Relaxed structures from a DFT study of an S vacancy near the interface of amorphous SiO2 on monolayer MoS2

They can include metastable forms and reference structures, such as a clean host or a free molecule. Learned potentials proposed many of the starting structures, and made any amorphous part.

A periodic cell (H16Mo32O172S63Si82, charge +2), relaxed in HSE06+D3(BJ):
365
Lattice="12.6898 10.9897 0 -12.6898 10.9897 0 0 0 22.2049" pbc="T T T"
S -0.982 2.646 1.735
S -2.581 5.404 1.748
S 2.194 2.645 1.753
S -5.773 5.368 1.766
S 0.616 5.406 1.753
S 3.801 5.375 1.775
S -7.365 8.117 1.785
S -4.178 8.144 1.782
S 2.217 8.132 1.811
S 5.384 8.119 1.782
S 8.552 8.133 1.782
S -0.987 8.172 1.795
S -12.092 10.878 1.767
S -8.928 10.87 1.778
S -5.761 10.864 1.813
S -2.613 10.89 1.832
S 0.635 10.898 1.831
S 3.782 10.869 1.809
S 6.947 10.873 1.773
S 10.122 10.874 1.756
S -7.317 13.611 1.786
S -4.145 13.566 1.826
S 2.169 13.574 1.832
S 5.347 13.612 1.787
S 8.526 13.625 1.751
S -5.696 16.337 1.802
S 3.72 16.34 1.816
S -2.529 16.384 1.812
S 0.56 16.382 1.825
S -0.983 19.117 1.804
S 2.174 19.111 1.821
S -0.986 13.609 2.067
Mo 0.602 1.732 3.285
Mo -4.161 4.465 3.288
Mo -0.985 4.486 3.27
Mo 2.193 4.471 3.299
Mo -5.761 7.197 3.301
Mo -2.585 7.22 3.305
Mo 0.606 7.218 3.313
Mo 3.802 7.195 3.321
Mo 6.974 7.204 3.314
Mo -7.358 9.95 3.332
Mo -10.515 9.975 3.325
Mo 5.379 9.952 3.328
Mo 8.537 9.966 3.307
Mo -8.925 12.711 3.304
Mo 6.954 12.708 3.307
Mo 10.121 12.718 3.281
Mo -7.316 15.44 3.323
Mo 5.344 15.438 3.325
Mo 3.754 18.186 3.34
Mo -0.988 20.968 3.313
Mo -4.191 9.929 3.364
Mo 2.213 9.942 3.363
Mo -0.985 9.988 3.357
Mo -5.768 12.695 3.359
Mo -2.65 12.652 3.415
Mo 0.674 12.652 3.422
Mo 3.795 12.698 3.356
Mo -4.114 15.423 3.352
Mo 2.141 15.422 3.369
Mo -0.992 15.539 3.394
Mo -2.578 18.223 3.35
Mo 0.595 18.216 3.367
S 2.176 2.642 4.835
S -0.981 2.667 4.788
S -5.742 5.367 4.841
S -2.574 5.377 4.819
S 0.593 5.376 4.832
S -7.332 8.101 4.849
S 5.393 8.106 4.848
S -12.1 10.913 4.85
S 10.11 10.901 4.827
S 8.551 13.63 4.833
S 3.781 5.364 4.853
S -4.188 8.074 4.856
S -0.99 8.12 4.853
S 2.208 8.087 4.867
S 8.518 8.152 4.862
S -2.611 10.824 4.901
S 0.634 10.831 4.911
S -8.94 10.899 4.854
S -5.793 10.854 4.882
S 3.814 10.861 4.879
S 6.965 10.886 4.851
S -7.365 13.621 4.87
S -4.19 13.605 4.91
S 2.22 13.598 4.913
S 5.395 13.62 4.871
S -5.725 16.361 4.862
S -2.58 16.4 4.893
S 0.589 16.384 4.913
S 3.761 16.35 4.879
S 2.192 19.145 4.88
S -0.995 19.165 4.877
O -1.087 13.135 6.312
H -1.457 12.251 6.406
O 11.042 12.331 7.252
H -8.236 8.518 7.37
H 4.533 8.555 7.435
O -8.233 9.47 7.471
O 4.551 9.507 7.533
H -0.688 6.867 7.611
O -3.105 9.027 7.635
O -1.475 15.325 7.594
O -1.748 3.961 7.732
H -2.558 8.227 7.677
O 9.663 9.116 7.708
H 10.688 11.55 7.682
Si -0.743 13.899 7.734
O -1.603 6.652 7.798
H -2.387 19.384 7.815
O 0.583 2.703 7.917
O -5.596 9.769 7.917
O 0.873 14.043 7.867
O 7.18 9.82 8.001
Si -1.041 2.561 8.119
O -1.376 17.919 8.264
H -0.482 18.221 8.437
Si -7.096 10.077 8.455
Si 5.676 10.107 8.533
O -7.422 11.65 8.584
Si -1.834 5.284 8.671
Si -4.332 9.086 8.682
Si 8.415 9.066 8.736
O 5.35 11.679 8.67
O -9.615 13.108 8.8
O 3.215 13.218 8.823
Si -1.716 16.405 8.785
O 8.021 7.552 9.138
O -1.269 13.113 9.059
Si 1.533 2.324 9.191
O -4.681 7.611 9.229
Si 1.668 13.422 9.156
O -3.268 16.345 9.191
O -3.329 5.371 9.251
Si -8.145 12.812 9.438
O -7.21 14.116 9.374
O -6.03 5.443 9.515
O 0.969 11.966 9.463
Si 4.646 12.856 9.51
O 5.614 14.133 9.48
O -5.965 16.321 9.462
O -1.292 2.273 9.706
O -0.632 5.173 9.736
O 0.908 0.922 9.778
Si -4.588 17.085 9.799
Si -4.621 6.146 9.86
O -7.144 9.364 9.894
O -0.662 15.985 9.919
O 5.622 9.391 9.972
O -3.998 9.992 9.966
O 8.765 9.837 10.099
O -1.507 10.765 10.15
Si -0.541 12.055 10.088
O 4.139 5.192 10.189
Si -7.109 15.477 10.233
O 4.096 16.115 10.232
O 1.349 3.484 10.321
Si 5.591 15.519 10.302
O 1.727 6.075 10.375
O 1.388 14.411 10.422
Si -0.539 1.086 10.519
O 11.189 10.776 10.486
O 1.682 17.01 10.455
O 3.77 7.686 10.641
O 3.722 18.631 10.617
Si 0.652 4.903 10.674
Si 0.66 15.807 10.818
Si -2.963 10.769 10.892
Si 3.211 6.231 10.99
O -3.464 12.313 11.048
O -8.28 12.486 11.011
Si 3.187 17.182 11.02
Si -8.155 8.937 11.061
Si 4.557 8.987 11.104
Si 9.67 10.709 11.073
O 9.079 12.224 11.141
O 4.416 12.542 11.073
O -9.237 10.106 11.31
O 3.458 10.156 11.275
O -4.482 17.033 11.41
O -4.526 6.061 11.47
O -0.271 12.466 11.642
O -6.806 15.319 11.817
O 5.893 15.407 11.889
O -0.2 1.494 12.043
O -2.075 5.93 11.989
O -2.04 16.975 12.038
Si -8.909 11.481 12.102
Si 3.702 11.527 12.102
O -3.506 3.651 12.202
O -3.436 14.663 12.21
O 0.267 5.034 12.252
O 0.711 10.088 12.347
Si -3.994 13.15 12.335
Si -3.483 5.265 12.404
O -7.238 8.703 12.374
O -2.916 10.109 12.377
Si 8.606 13.142 12.389
O -5.615 13.157 12.375
O 6.989 13.18 12.431
O 0.269 15.97 12.39
Si -3.455 16.279 12.396
O 5.406 8.793 12.468
O 2.287 12.162 12.537
O 0.773 21.081 12.517
O 3.186 6.009 12.598
O 9.631 10.077 12.564
O 3.193 16.983 12.629
O -0.178 7.64 12.673
Si 0.742 11.688 12.652
O -10.27 12.129 12.668
O -0.084 18.599 12.761
Si -0.748 6.146 12.876
Si -11.796 11.666 12.909
Si -6.568 14.288 13.028
Si -0.729 17.135 12.966
Si 6.107 14.359 13.091
O -7.833 11.082 13.245
Si 0.682 8.818 13.349
O 4.694 11.144 13.325
O -5.319 10.279 13.416
Si -6.852 9.815 13.498
Si 0.761 19.775 13.462
O 2.185 8.241 13.602
Si 5.704 9.906 13.618
O 7.233 10.395 13.613
O -3.553 12.282 13.644
Si -3.768 10.663 13.661
O 9.06 12.33 13.731
O -7.953 13.745 13.673
O 4.715 13.868 13.748
O 2.286 19.245 13.657
Si 8.803 10.719 13.816
O -3.744 16.594 13.939
O -3.706 5.571 13.96
Si 2.789 6.778 13.967
Si 2.849 17.765 14.003
O 0.232 11.937 14.157
O -5.779 14.945 14.287
O 6.952 14.975 14.333
O -1.181 6.015 14.432
O 0.509 0.877 14.451
O -1.229 17.038 14.503
O 0.062 9.372 14.75
O 1.641 6 14.826
O 4.132 6.91 14.869
O -7.105 9.153 14.935
O 1.666 17.046 14.867
O 4.21 17.858 14.878
O 0.142 20.262 14.887
O 5.404 9.236 15.042
O -3.254 10.037 15.041
O 2.864 3.83 15.142
Si -2.665 6.05 15.092
Si -2.74 17.075 15.105
O 9.348 10.11 15.188
Si -8.57 13.841 15.174
Si 4.164 13.962 15.27
O 2.86 14.871 15.256
Si 0.286 10.858 15.368
O -3.259 7.474 15.55
O -3.35 18.501 15.538
Si -12.341 10.723 15.584
O -9.04 12.398 15.716
Si -7.811 8 15.812
O 3.785 12.51 15.834
Si 1.85 4.809 15.91
Si 4.755 8.01 15.866
Si -5.889 14.711 15.887
Si 6.857 14.787 15.94
O 1.744 10.883 16.05
Si 1.843 15.877 15.977
Si -3.371 8.934 16.211
O -7.46 14.462 16.187
O 5.276 14.631 16.248
Si 9.244 8.934 16.281
O -5.063 13.382 16.331
O 0.568 3.924 16.4
O -2.612 5.045 16.354
O -10.975 10.709 16.432
O -0.8 11.304 16.436
O 7.629 13.432 16.408
O 0.539 15.017 16.442
O -2.726 16.061 16.358
O 11.827 11.166 16.505
O -8.968 8.696 16.701
O -5.171 5.009 16.791
O -6.69 7.427 16.845
O 3.578 8.62 16.794
O -5.29 15.936 16.768
O 5.905 7.443 16.877
Si -9.94 11.838 16.934
Si 2.711 11.884 16.855
O -4.766 9.174 17.029
O 7.848 9.166 17.093
O -2.105 9.02 17.197
O 2.486 5.438 17.267
O 2.469 16.517 17.331
O -2.178 19.929 17.266
O -3.022 12.159 17.439
Si -3.712 4.956 17.537
O 9.665 12.166 17.497
Si -3.836 15.923 17.526
O 1.951 2.052 17.643
O 1.858 13.039 17.587
Si -4.29 13.094 17.735
Si 0.672 3.046 17.785
Si 11.201 11.84 17.821
Si -1.473 11.905 17.763
Si 8.428 13.139 17.797
Si 0.64 14.09 17.793
Si -5.949 8.44 17.89
Si 6.646 8.45 17.933
O 3.512 11.041 17.965
O -8.984 11.079 17.988
O -0.649 2.198 18.149
Si -8.786 9.476 18.108
O -0.711 13.286 18.143
Si 3.807 9.467 18.155
O -3.658 3.559 18.341
O -3.738 14.515 18.308
O -3.405 6.155 18.549
O -7.189 9.332 18.498
O 5.414 9.373 18.508
H -5.894 11.777 18.612
O -3.572 17.12 18.552
Si -1.499 9.191 18.681
H 6.855 11.83 18.728
Si -1.552 20.117 18.741
O 0.012 8.615 18.751
O -5.278 12.471 18.849
O -0.026 19.567 18.787
Si 2.138 5.274 18.853
O 7.442 12.556 18.937
Si 2.141 16.298 18.914
O 1.027 4.084 18.974
O 11.225 10.735 19.021
O -1.395 10.797 18.954
O 1.051 15.085 19.005
O -9.94 8.898 19.087
O -5.206 7.841 19.191
O 7.383 7.858 19.246
O 2.735 8.907 19.225
H 4.079 4.295 19.331
H 4.097 15.323 19.356
O 1.514 6.609 19.476
Si -3.732 7.306 19.633
Si 1.319 8.199 19.621
O 1.524 17.623 19.57
Si 1.344 19.226 19.6
O 3.487 4.956 19.689
O -2.55 8.421 19.659
O 3.496 15.965 19.734
Si -3.839 18.264 19.66
O -2.606 19.328 19.709
O -3.806 6.732 21.142
O 0.949 8.617 21.14
O 1.051 19.757 21.1
O -3.924 17.658 21.158
H -4.491 6.088 21.324
H -4.682 17.105 21.351
H 1.748 19.649 21.75
H 1.623 8.476 21.808

A periodic cell (H16Mo32O172S63Si82, charge +1, net moment 1 μB), relaxed in HSE06+D3(BJ):
365
Lattice="12.6898 10.9897 0 -12.6898 10.9897 0 0 0 22.2049" pbc="T T T"
S -1.036 2.597 1.635
S 2.137 2.6 1.644
S -5.808 5.331 1.645
S -2.628 5.348 1.636
S 0.559 5.354 1.638
S -4.222 8.099 1.646
S -1.042 8.104 1.644
S -2.656 10.846 1.63
S 0.572 10.855 1.632
S -4.203 13.546 1.634
S 2.123 13.553 1.637
S 8.477 13.578 1.646
S -2.587 16.338 1.643
S 0.515 16.338 1.646
S 3.734 5.337 1.653
S -7.403 8.082 1.656
S 2.158 8.089 1.68
S 5.323 8.084 1.66
S 8.496 8.096 1.665
S -12.147 10.835 1.657
S -8.982 10.832 1.655
S -5.813 10.83 1.659
S 3.727 10.833 1.66
S 6.896 10.832 1.659
S 10.067 10.83 1.653
S -7.376 13.577 1.652
S -1.04 13.579 1.71
S 5.303 13.574 1.654
S -5.771 16.316 1.656
S 3.695 16.315 1.66
S -1.041 19.076 1.671
S 2.127 19.07 1.694
Mo 0.551 1.685 3.181
Mo -4.21 4.423 3.177
Mo -1.037 4.44 3.164
Mo 2.139 4.43 3.185
Mo -5.8 7.166 3.176
Mo -2.633 7.182 3.174
Mo 0.547 7.18 3.182
Mo 3.738 7.162 3.196
Mo 6.917 7.164 3.189
Mo -10.564 9.928 3.204
Mo -7.399 9.918 3.195
Mo -4.227 9.911 3.193
Mo 2.138 9.927 3.2
Mo 5.312 9.92 3.199
Mo 8.481 9.918 3.199
Mo -1.039 9.953 3.169
Mo -8.97 12.67 3.183
Mo -5.796 12.661 3.197
Mo -2.64 12.651 3.167
Mo 0.558 12.655 3.173
Mo 3.717 12.665 3.195
Mo 6.894 12.667 3.192
Mo 10.067 12.671 3.181
Mo -7.371 15.405 3.189
Mo -4.168 15.387 3.178
Mo -1.041 15.422 3.179
Mo 2.095 15.388 3.186
Mo 5.294 15.403 3.188
Mo 3.709 18.144 3.201
Mo -2.622 18.159 3.208
Mo 0.536 18.153 3.215
Mo -1.04 20.913 3.199
S -1.032 2.622 4.688
S 2.135 2.599 4.721
S -5.798 5.334 4.716
S -2.626 5.347 4.705
S 0.542 5.347 4.716
S 3.731 5.33 4.729
S -7.381 8.068 4.713
S -4.222 8.073 4.718
S -1.043 8.11 4.705
S 2.137 8.084 4.727
S 5.329 8.072 4.718
S 8.479 8.085 4.739
S -5.812 10.829 4.731
S -2.628 10.843 4.697
S 3.724 10.842 4.73
S 6.896 10.841 4.734
S 10.059 10.845 4.721
S -12.147 10.854 4.736
S -8.979 10.853 4.727
S 0.533 10.861 4.715
S -7.384 13.58 4.73
S -4.171 13.569 4.719
S 2.095 13.569 4.721
S 5.306 13.581 4.732
S 8.487 13.588 4.724
S -5.764 16.31 4.717
S -2.605 16.295 4.723
S 0.52 16.287 4.734
S 3.697 16.303 4.726
S -1.043 19.088 4.745
S 2.131 19.077 4.743
O -1.243 12.72 6.668
H -1.93 12.065 6.801
H -8.007 8.633 6.989
H 4.719 8.678 6.996
O 11.025 12.285 7.192
H -0.777 6.734 7.419
O -8.196 9.482 7.394
O 4.536 9.521 7.413
O -3.119 9.01 7.64
H 10.679 11.487 7.596
O -1.612 15.136 7.628
O -1.782 3.905 7.702
H -2.57 8.211 7.654
O 9.615 9.09 7.715
O -1.66 6.59 7.764
H -2.483 19.311 7.753
O 0.553 2.656 7.906
O -5.59 9.78 7.943
Si -0.873 13.724 7.878
O 0.749 13.91 7.9
H -0.599 18.018 7.928
O 7.133 9.803 7.998
O -1.523 17.783 8.032
Si -1.074 2.504 8.08
Si -7.108 10.059 8.439
Si 5.611 10.068 8.486
Si -1.884 5.227 8.64
O -7.456 11.623 8.624
Si -4.347 9.041 8.683
Si 8.361 9.04 8.732
O 5.271 11.628 8.704
Si -1.808 16.323 8.715
O -9.653 13.077 8.823
O 3.133 13.167 8.863
O 7.964 7.527 9.136
Si 1.488 2.279 9.188
O -3.379 5.315 9.225
O -4.734 7.553 9.172
Si 1.582 13.362 9.191
O -3.339 16.312 9.203
O -1.322 13.15 9.34
O -7.253 14.086 9.409
O -6.084 5.385 9.503
Si -8.186 12.781 9.465
Si 4.572 12.81 9.531
O 5.547 14.083 9.485
O -6.042 16.307 9.477
O 0.912 11.916 9.593
O -1.339 2.206 9.665
O -0.703 5.113 9.732
O 0.869 0.87 9.767
Si -4.673 6.095 9.821
Si -4.655 17.061 9.799
O -7.197 9.316 9.863
O 5.509 9.293 9.893
O -0.703 16.051 9.851
O -3.998 9.879 10.012
O 8.701 9.806 10.105
O 4.072 5.147 10.227
O 1.279 3.429 10.326
O -1.532 10.725 10.276
Si -0.577 12.025 10.256
Si -7.166 15.451 10.26
Si 5.54 15.469 10.305
O 4.047 16.067 10.256
O 1.651 6.017 10.398
O 1.307 14.403 10.418
Si -0.586 1.03 10.49
O 11.145 10.718 10.461
O 1.645 16.996 10.452
Si 0.574 4.844 10.676
O 3.663 7.641 10.696
O 3.698 18.584 10.657
Si 0.591 15.812 10.774
Si 3.129 6.176 11.021
Si -3.014 10.7 10.953
O -8.33 12.46 11.041
Si 3.141 17.14 11.036
Si -8.184 8.905 11.051
Si 4.495 8.937 11.078
Si 9.633 10.667 11.062
O -3.561 12.231 11.082
O 9.055 12.187 11.143
O 4.371 12.512 11.104
O -9.273 10.069 11.308
O 3.422 10.125 11.287
O -4.578 6.027 11.434
O -4.559 17.006 11.412
O -0.295 12.423 11.806
O -6.853 15.291 11.845
O 5.857 15.35 11.893
O -0.262 1.439 12.02
O -2.137 5.916 11.985
O -2.122 16.93 12.023
Si -8.968 11.441 12.112
Si 3.682 11.481 12.13
O -3.555 3.619 12.201
O -3.523 14.618 12.199
O 0.183 4.97 12.257
O 0.194 15.953 12.35
Si -3.545 5.238 12.382
O -7.256 8.696 12.362
O 5.397 8.75 12.412
O 0.694 10.041 12.431
O -2.986 10.058 12.447
O -5.693 13.107 12.398
Si -4.073 13.102 12.35
O 6.954 13.125 12.436
Si 8.573 13.103 12.389
Si -3.534 16.236 12.384
O 0.721 21.033 12.517
O 3.102 5.936 12.629
O 9.62 10.04 12.557
O 2.282 12.11 12.617
O 3.127 16.925 12.646
O -0.206 7.585 12.705
O -10.335 12.085 12.667
Si 0.745 11.633 12.765
O -0.174 18.571 12.76
Si -0.811 6.1 12.881
Si -11.861 11.621 12.898
Si -0.807 17.098 12.942
Si -6.633 14.248 13.05
Si 6.057 14.295 13.091
O -7.911 11.043 13.276
O 4.687 11.077 13.335
Si 0.649 8.753 13.405
Si -6.915 9.786 13.516
O -5.389 10.275 13.476
Si 0.687 19.729 13.464
Si 5.698 9.833 13.585
O 7.22 10.337 13.585
O 2.153 8.183 13.656
Si -3.835 10.643 13.714
O -3.615 12.262 13.674
O 9.031 12.288 13.73
O -8.022 13.719 13.696
O 4.662 13.795 13.741
O 2.203 19.18 13.674
Si 8.784 10.674 13.806
O -3.794 5.554 13.933
O -3.816 16.548 13.93
Si 2.738 6.709 14.003
Si 2.773 17.702 14.019
O 0.27 11.864 14.283
O -5.831 14.884 14.313
O 6.888 14.904 14.348
O 0.436 0.839 14.438
O -1.264 5.966 14.432
O -1.294 16.982 14.482
O 0.017 9.285 14.81
O 1.583 5.952 14.872
O 4.095 6.827 14.888
O -7.177 9.093 14.937
O 1.598 16.976 14.889
O 4.136 17.803 14.893
O 0.068 20.229 14.887
O 5.419 9.128 14.997
Si -2.755 6.012 15.075
O -3.323 10.021 15.096
Si -2.802 17.018 15.09
O 2.808 3.787 15.191
O 9.31 10.059 15.182
Si -8.627 13.798 15.202
Si 4.091 13.872 15.257
O 2.81 14.813 15.255
O -3.337 7.44 15.54
Si 0.245 10.755 15.462
O -3.401 18.446 15.536
Si 0.281 21.681 15.577
O -9.099 12.353 15.736
Si -7.882 7.946 15.821
O 3.666 12.419 15.794
Si 4.743 7.942 15.854
Si -5.938 14.649 15.912
Si 6.786 14.695 15.95
Si 1.792 4.764 15.957
Si 1.788 15.803 15.992
Si -3.446 8.886 16.233
O 1.671 10.753 16.207
O -7.508 14.401 16.215
O -2.718 4.99 16.322
Si 9.199 8.882 16.274
O 5.209 14.5 16.255
O -2.781 15.992 16.334
O 0.507 3.882 16.442
O -11.043 10.674 16.426
O -5.108 13.324 16.364
O 7.584 13.355 16.417
O 11.765 11.144 16.503
O -0.882 11.209 16.482
O 0.493 14.931 16.463
O -9.034 8.65 16.709
O -5.269 4.928 16.806
O 3.578 8.6 16.762
O -5.338 15.878 16.786
O -6.762 7.373 16.858
O 5.878 7.377 16.881
Si -10.005 11.79 16.947
Si 2.665 11.811 16.898
O -4.843 9.121 17.047
O 7.806 9.114 17.092
O -2.189 8.947 17.226
O 2.429 5.389 17.315
O 2.415 16.439 17.348
O -2.223 19.884 17.257
Si -3.796 4.898 17.523
O -3.08 12.096 17.5
O 9.608 12.098 17.54
Si -3.872 15.87 17.52
O 1.833 12.981 17.631
O 1.891 2.002 17.668
Si 0.614 2.996 17.822
Si -1.531 11.825 17.812
Si 11.151 11.786 17.84
Si -4.338 13.05 17.773
Si 8.373 13.081 17.816
Si 0.596 14.016 17.823
Si -6.021 8.383 17.907
Si 6.617 8.384 17.937
O -9.055 11.025 18.001
O 3.536 11.005 17.985
Si -8.851 9.422 18.12
Si 3.786 9.417 18.145
O -0.708 2.148 18.18
O -0.746 13.197 18.175
O -3.71 3.508 18.337
O -3.768 14.472 18.32
O -3.483 6.112 18.513
O -7.257 9.279 18.514
O 5.385 9.298 18.524
O -3.586 17.08 18.522
O -0.048 8.533 18.721
Si -1.562 9.108 18.702
H -5.935 11.744 18.678
O -0.066 19.49 18.739
Si -1.587 20.054 18.729
H 6.8 11.784 18.767
Si 2.082 5.222 18.902
O -5.335 12.458 18.895
Si 2.087 16.23 18.934
O 0.972 4.029 19.015
O -1.458 10.71 18.997
O 11.203 10.668 19.023
O 7.378 12.523 18.959
O 0.991 15.022 19.029
O -9.997 8.837 19.097
O -5.274 7.785 19.207
O 7.358 7.793 19.246
O 2.68 8.848 19.173
H 3.988 4.191 19.43
H 4.007 15.203 19.424
O 1.466 6.562 19.52
Si -3.802 7.229 19.634
Si 1.265 8.157 19.602
O 1.477 17.562 19.581
Si 1.282 19.163 19.593
O 3.426 4.899 19.742
O -2.604 8.328 19.683
Si -3.863 18.199 19.653
O -2.633 19.267 19.703
O 3.439 15.896 19.757
O -3.879 6.611 21.12
O 0.887 8.643 21.093
O -3.94 17.569 21.136
O 0.943 19.716 21.069
H -4.62 6.041 21.329
H -4.717 17.055 21.357
H 1.531 8.489 21.79
H 1.59 19.575 21.765
